Relaxed structures from a DFT study of OH adsorbed on Ir(111) precovered with 1.9 (EtCp) per nm²

They can include metastable forms and reference structures, such as a clean host or a free molecule. Learned potentials proposed many of the starting structures, and made any amorphous part.

A slab (C21H27Ir150), relaxed in rev-vdW-DF2 with the first 100 atoms held:
198
Lattice="13.643 0 0 -6.8215 11.8152 0 0 0 30" pbc="T T F"
Ir 1.364 0.788 6
Ir 4.093 0.788 6
Ir 6.821 0.788 6
Ir 9.55 0.788 6
Ir 12.279 0.788 6
Ir 0 3.151 6
Ir 2.729 3.151 6
Ir 5.457 3.151 6
Ir 8.186 3.151 6
Ir 10.914 3.151 6
Ir -1.364 5.514 6
Ir 1.364 5.514 6
Ir 4.093 5.514 6
Ir 6.822 5.514 6
Ir 9.55 5.514 6
Ir -2.729 7.877 6
Ir 0 7.877 6
Ir 2.729 7.877 6
Ir 5.457 7.877 6
Ir 8.186 7.877 6
Ir -4.093 10.24 6
Ir -1.364 10.24 6
Ir 1.364 10.24 6
Ir 4.093 10.24 6
Ir 6.822 10.24 6
Ir 0 0 8.228
Ir 2.729 0 8.228
Ir 5.457 0 8.228
Ir 8.186 0 8.228
Ir 10.914 0 8.228
Ir -1.364 2.363 8.228
Ir 1.364 2.363 8.228
Ir 4.093 2.363 8.228
Ir 6.822 2.363 8.228
Ir 9.55 2.363 8.228
Ir -2.729 4.726 8.228
Ir 0 4.726 8.228
Ir 2.729 4.726 8.228
Ir 5.457 4.726 8.228
Ir 8.186 4.726 8.228
Ir -4.093 7.089 8.228
Ir -1.364 7.089 8.228
Ir 1.364 7.089 8.228
Ir 4.093 7.089 8.228
Ir 6.821 7.089 8.228
Ir -5.457 9.452 8.228
Ir -2.729 9.452 8.228
Ir 0 9.452 8.228
Ir 2.729 9.452 8.228
Ir 5.457 9.452 8.228
Ir 0 1.575 10.456
Ir 2.729 1.575 10.456
Ir 5.457 1.575 10.456
Ir 8.186 1.575 10.456
Ir 10.914 1.575 10.456
Ir -1.364 3.938 10.456
Ir 1.364 3.938 10.456
Ir 4.093 3.938 10.456
Ir 6.822 3.938 10.456
Ir 9.55 3.938 10.456
Ir -2.729 6.301 10.456
Ir 0 6.301 10.456
Ir 2.729 6.301 10.456
Ir 5.457 6.301 10.456
Ir 8.186 6.301 10.456
Ir -4.093 8.665 10.456
Ir -1.364 8.665 10.456
Ir 1.364 8.665 10.456
Ir 4.093 8.665 10.456
Ir 6.821 8.665 10.456
Ir -5.457 11.027 10.456
Ir -2.729 11.027 10.456
Ir 0 11.027 10.456
Ir 2.729 11.027 10.456
Ir 5.457 11.027 10.456
Ir 1.364 0.788 12.684
Ir 4.093 0.788 12.684
Ir 6.821 0.788 12.684
Ir 9.55 0.788 12.684
Ir 12.279 0.788 12.684
Ir 0 3.151 12.684
Ir 2.729 3.151 12.684
Ir 5.457 3.151 12.684
Ir 8.186 3.151 12.684
Ir 10.914 3.151 12.684
Ir -1.364 5.514 12.684
Ir 1.364 5.514 12.684
Ir 4.093 5.514 12.684
Ir 6.822 5.514 12.684
Ir 9.55 5.514 12.684
Ir -2.729 7.877 12.684
Ir 0 7.877 12.684
Ir 2.729 7.877 12.684
Ir 5.457 7.877 12.684
Ir 8.186 7.877 12.684
Ir -4.093 10.24 12.684
Ir -1.364 10.24 12.684
Ir 1.364 10.24 12.684
Ir 4.093 10.24 12.684
Ir 6.822 10.24 12.684
Ir 0 0.013 14.905
Ir 10.923 0.009 14.898
Ir -1.36 2.358 14.916
Ir 1.344 2.35 14.92
Ir 4.09 2.361 14.89
Ir 6.821 2.364 14.891
Ir 9.566 2.353 14.907
Ir -2.721 4.723 14.902
Ir -0.004 4.722 14.902
Ir 2.729 4.737 14.901
Ir 8.189 4.731 14.89
Ir 5.459 4.752 14.913
Ir -4.09 7.099 14.904
Ir -1.36 7.11 14.921
Ir 1.369 7.089 14.899
Ir 4.096 7.093 14.913
Ir 6.809 7.085 14.9
Ir -5.454 9.449 14.906
Ir -0.013 9.442 14.909
Ir 2.745 9.449 14.914
Ir 5.448 9.447 14.911
Ir -2.725 9.452 14.915
Ir -4.084 11.812 14.902
Ir -1.378 11.8 14.901
Ir 1.365 11.812 14.893
Ir 6.845 8.675 17.047
Ir -5.471 11.036 17.047
Ir 0.029 11.049 17.047
Ir 5.464 11.021 17.045
Ir 2.746 1.585 17.066
Ir 5.462 1.597 17.069
Ir 8.164 1.568 17.074
Ir 4.099 3.907 17.051
Ir 6.835 3.929 17.07
Ir 1.385 3.951 17.059
Ir 9.519 3.954 17.051
Ir -2.737 6.276 17.057
Ir 0.012 6.299 17.07
Ir 8.192 6.283 17.07
Ir 1.348 8.673 17.051
Ir 2.705 11.039 17.063
Ir -1.359 3.96 17.152
Ir 2.718 6.285 17.155
Ir -4.109 8.639 17.159
Ir -2.736 11.055 17.247
Ir 0.033 1.585 17.331
Ir 10.882 1.573 17.252
Ir 5.473 6.269 17.32
Ir -1.345 8.639 17.326
Ir 4.084 8.692 17.259
C -1.399 3.355 19.193
C 3.224 6.609 19.197
C -3.582 8.954 19.198
C -3.449 10.44 19.249
C 11.468 1.091 19.303
C 12.956 1.077 19.341
C 11.045 2.464 19.251
C 4.613 6.04 19.349
C 5.556 7.131 19.335
C 3.398 8.094 19.255
C 4.8 8.414 19.303
C -1.268 9.545 19.33
C -2.059 10.805 19.297
C -0.211 2.439 19.353
C -2.176 8.424 19.352
H 2.559 1.6 19.547
H -0.004 6.499 19.535
H 10.086 2.817 19.635
H 1.397 3.831 19.638
H 4.253 3.938 19.589
H 6.787 4.155 19.553
H 2.615 8.747 19.645
H -4.254 11.072 19.625
H 10.874 0.281 19.728
H -2.514 6.333 19.698
H 5.211 9.327 19.735
H -1.675 11.732 19.726
H 13.497 0.24 19.788
H -1.414 4.24 19.841
H 2.453 6.177 19.849
H 6.552 7.075 19.776
H -4.344 8.501 19.847
H -0.269 9.525 19.767
C 4.772 4.757 20.131
C 0.965 2.948 20.156
C -1.973 7.175 20.178
C 2.065 1.948 20.477
C 6.192 4.329 20.471
C -0.532 6.78 20.469
H 0.032 7.603 20.936
H 1.673 1.068 21.01
H 6.185 3.388 21.041
H 2.837 2.41 21.109
H 0.54 3.338 21.103
H 4.198 4.899 21.07
H 6.717 5.089 21.069
H -2.5 7.358 21.137
H -0.493 5.918 21.152
